Relaxed point defects in LiIn5Rh6 (Immm)

Each is one defect in a periodic cell, named by the atoms that it adds and removes. Nearby atoms may have rearranged, and its site needn't be the most stable one. Unless it was free, the lattice is the bulk crystal's, which may come from another functional.

One In vacancy (In24Li5Rh30), relaxed in r2SCAN:
59
Lattice="6.7157 6.7259 3.1747 6.7157 -6.7259 3.1747 -4.4772 0 -12.6989" pbc="T T T"
Rh -2.239 0.02 -11.108
In 0.006 -0.039 -9.522
Rh 0.05 -2.285 -8.007
Rh -2.253 -0.012 -7.97
Rh 2.256 -0.004 -8.011
Rh 4.472 2.23 -7.977
Rh -0.003 2.259 -7.964
Rh 2.238 4.474 -7.964
Rh 2.232 -4.435 -7.944
Rh 4.445 -2.25 -7.92
In 4.473 -4.475 -6.356
In 2.217 -2.129 -6.395
In 6.711 -2.137 -6.365
Li 0.01 0.003 -6.368
Li 4.468 0.008 -6.357
In 2.24 2.132 -6.367
In 6.728 2.159 -6.365
In 4.49 4.46 -6.382
Rh 2.238 -4.462 -4.778
Rh 2.253 4.452 -4.812
Rh 4.477 -2.259 -4.745
Rh 2.24 0.003 -4.724
Rh 6.703 0.004 -4.739
Rh 4.467 2.263 -4.742
In 4.488 -4.582 -3.177
In 2.246 -2.252 -3.168
In 6.72 -2.259 -3.179
In 0.003 0 -3.171
In 4.481 -0.003 -3.168
In 8.953 0.005 -3.2
In 6.715 2.25 -3.178
In 4.469 4.577 -3.181
In 2.241 2.309 -3.142
Rh 6.742 -4.431 -1.554
Rh 4.501 -2.254 -1.584
Rh 2.245 0.041 -1.606
Rh 6.738 -0.042 -1.596
Rh 4.47 2.25 -1.593
Rh 6.698 4.471 -1.58
In 4.464 -4.476 -0.014
In 2.246 -2.14 -0.014
Li 4.464 0 -0.003
Li 8.957 0.004 -0.013
In 6.716 2.152 -0.016
In 2.166 2.256 -0.027
In 4.419 4.466 -0.04
In 6.817 -2.147 0.133
Rh 6.681 -4.476 1.571
Rh 4.511 -2.271 1.586
Rh 6.638 0.037 1.615
Rh 11.214 0 1.615
Rh 8.956 2.229 1.591
Rh 4.446 2.275 1.56
Rh 6.71 4.468 1.555
Rh 6.799 -2.243 3.1
In 8.883 -0.143 3.066
In 6.706 2.264 3.157
Rh 11.133 -0.018 4.683
Li 13.413 0.005 6.331
